Relaxed surfaces of W2Os (P42/mnm)

Miller indices refer to the conventional cell with roughly a = 9.6 Å, c = 5.0 Å. A slab's termination, or an adsorbate's site, needn't be the most stable one. Unless it was free, the lattice is the bulk crystal's, which may come from another functional.

A (001) slab (20 Os and 40 W atoms), relaxed in r2SCAN:
60
Lattice="9.6501 0 0 0 9.6501 0 0 0 24.6584" pbc="T T F"
W 1.541 1.541 7.632
W 8.109 8.109 7.632
W 6.069 0.358 8.711
Os 4.126 2.242 8.7
W 9.293 3.581 8.711
Os 2.242 4.126 8.7
Os 7.408 5.524 8.7
W 0.358 6.069 8.711
Os 5.524 7.408 8.7
W 3.581 9.293 8.711
W 8.688 0.962 8.773
W 0.962 8.688 8.773
Os 4.825 4.825 8.863
W 6.64 3.01 9.487
W 3.01 6.64 9.487
W 1.732 1.732 9.973
W 7.918 7.918 9.973
Os 7.117 0.655 11.08
W 4.454 1.27 11.097
Os 8.995 2.533 11.08
W 3.811 3.811 11.101
W 1.27 4.454 11.097
W 8.38 5.196 11.097
W 5.839 5.839 11.101
Os 0.655 7.117 11.08
W 5.196 8.38 11.097
Os 2.533 8.995 11.08
Os 0 0 11.288
W 6.53 3.12 12.083
W 3.12 6.53 12.083
W 1.705 1.705 12.576
W 7.945 7.945 12.576
Os 4.825 4.825 13.37
W 6.095 0.371 13.561
W 8.636 1.014 13.557
Os 4.17 2.292 13.579
W 9.279 3.555 13.561
Os 2.292 4.17 13.579
Os 7.358 5.48 13.579
W 0.371 6.095 13.561
Os 5.48 7.358 13.579
W 1.014 8.636 13.557
W 3.555 9.279 13.561
W 6.557 3.093 14.685
W 3.093 6.557 14.685
W 1.815 1.815 15.172
W 7.835 7.835 15.172
Os 0 0 15.795
W 4.468 1.244 15.947
W 3.863 3.863 15.885
W 1.244 4.468 15.947
W 8.406 5.183 15.947
W 5.787 5.787 15.885
W 5.183 8.406 15.947
Os 7.067 0.699 15.958
Os 8.952 2.583 15.958
Os 0.699 7.067 15.958
Os 2.583 8.952 15.958
W 6.366 3.284 17.026
W 3.284 6.366 17.026

A (001) slab with H2O added as an adsorbate (2 H, 1 O, 20 Os and 40 W atoms), relaxed in r2SCAN with the first 32 atoms held:
63
Lattice="9.6501 0 0 0 9.6501 0 0 0 24.6584" pbc="T T F"
W 1.541 1.541 6.382
W 8.109 8.109 6.382
Os 4.126 2.242 7.45
Os 2.242 4.126 7.45
Os 7.408 5.524 7.45
Os 5.524 7.408 7.45
W 6.069 0.358 7.461
W 8.688 0.962 7.523
W 9.293 3.581 7.461
W 0.358 6.069 7.461
W 0.962 8.688 7.523
W 3.581 9.293 7.461
Os 4.825 4.825 7.613
W 6.64 3.01 8.237
W 3.01 6.64 8.237
W 1.732 1.732 8.723
W 7.918 7.918 8.723
Os 7.117 0.655 9.83
W 4.454 1.27 9.847
Os 8.995 2.533 9.83
W 1.27 4.454 9.847
W 8.38 5.196 9.847
Os 0.655 7.117 9.83
W 5.196 8.38 9.847
Os 2.533 8.995 9.83
W 3.811 3.811 9.851
W 5.839 5.839 9.851
Os 0 0 10.038
W 6.53 3.12 10.833
W 3.12 6.53 10.833
W 1.705 1.705 11.326
W 7.945 7.945 11.326
Os 4.825 4.825 12.11
W 6.094 0.368 12.312
W 8.631 1.018 12.298
Os 4.17 2.293 12.329
W 9.282 3.556 12.312
Os 2.295 4.175 12.332
Os 7.357 5.48 12.33
W 0.37 6.096 12.31
Os 5.475 7.355 12.332
W 1.011 8.639 12.296
W 3.554 9.28 12.31
W 6.557 3.092 13.433
W 3.093 6.557 13.444
W 1.816 1.815 13.919
W 7.834 7.833 13.919
Os 9.649 0 14.539
W 3.872 3.859 14.637
W 5.789 5.777 14.638
Os 7.071 0.695 14.708
W 4.475 1.239 14.7
Os 8.954 2.578 14.708
W 1.251 4.474 14.699
W 8.411 5.174 14.7
Os 0.695 7.067 14.691
W 5.175 8.399 14.698
Os 2.582 8.955 14.691
W 6.375 3.274 15.775
W 3.345 6.303 15.818
H 1.564 7.045 17.67
H 2.672 8.109 17.665
O 2.526 7.153 17.763

A (001) slab with NH3 added as an adsorbate (3 H, 1 N, 20 Os and 40 W atoms), relaxed in r2SCAN with the first 32 atoms held:
64
Lattice="9.6501 0 0 0 9.6501 0 0 0 24.6584" pbc="T T F"
W 1.541 1.541 6.382
W 8.109 8.109 6.382
Os 4.126 2.242 7.45
Os 2.242 4.126 7.45
Os 7.408 5.524 7.45
Os 5.524 7.408 7.45
W 6.069 0.358 7.461
W 8.688 0.962 7.523
W 9.293 3.581 7.461
W 0.358 6.069 7.461
W 0.962 8.688 7.523
W 3.581 9.293 7.461
Os 4.825 4.825 7.613
W 6.64 3.01 8.237
W 3.01 6.64 8.237
W 1.732 1.732 8.723
W 7.918 7.918 8.723
Os 7.117 0.655 9.83
W 4.454 1.27 9.847
Os 8.995 2.533 9.83
W 1.27 4.454 9.847
W 8.38 5.196 9.847
Os 0.655 7.117 9.83
W 5.196 8.38 9.847
Os 2.533 8.995 9.83
W 3.811 3.811 9.851
W 5.839 5.839 9.851
Os 0 0 10.038
W 6.53 3.12 10.833
W 3.12 6.53 10.833
W 1.705 1.705 11.326
W 7.945 7.945 11.326
Os 4.824 4.826 12.111
W 6.093 0.368 12.312
W 8.633 1.017 12.3
Os 4.17 2.294 12.328
W 9.282 3.557 12.312
Os 2.294 4.176 12.332
Os 7.356 5.48 12.328
W 0.369 6.097 12.309
Os 5.474 7.356 12.332
W 1.012 8.638 12.296
W 3.553 9.282 12.309
W 6.558 3.092 13.432
W 3.09 6.559 13.442
W 1.815 1.815 13.917
W 7.835 7.835 13.917
Os 9.647 0.003 14.54
W 3.873 3.854 14.643
W 5.795 5.777 14.645
Os 7.071 0.698 14.709
W 4.477 1.233 14.696
Os 8.952 2.58 14.709
W 1.257 4.476 14.694
W 8.416 5.174 14.696
Os 0.695 7.07 14.688
W 5.175 8.393 14.695
Os 2.58 8.956 14.687
W 6.372 3.278 15.773
W 3.366 6.287 15.826
N 2.605 7.076 17.824
H 2.75 8.083 17.824
H 1.6 6.922 17.863
H 3.025 6.689 18.663
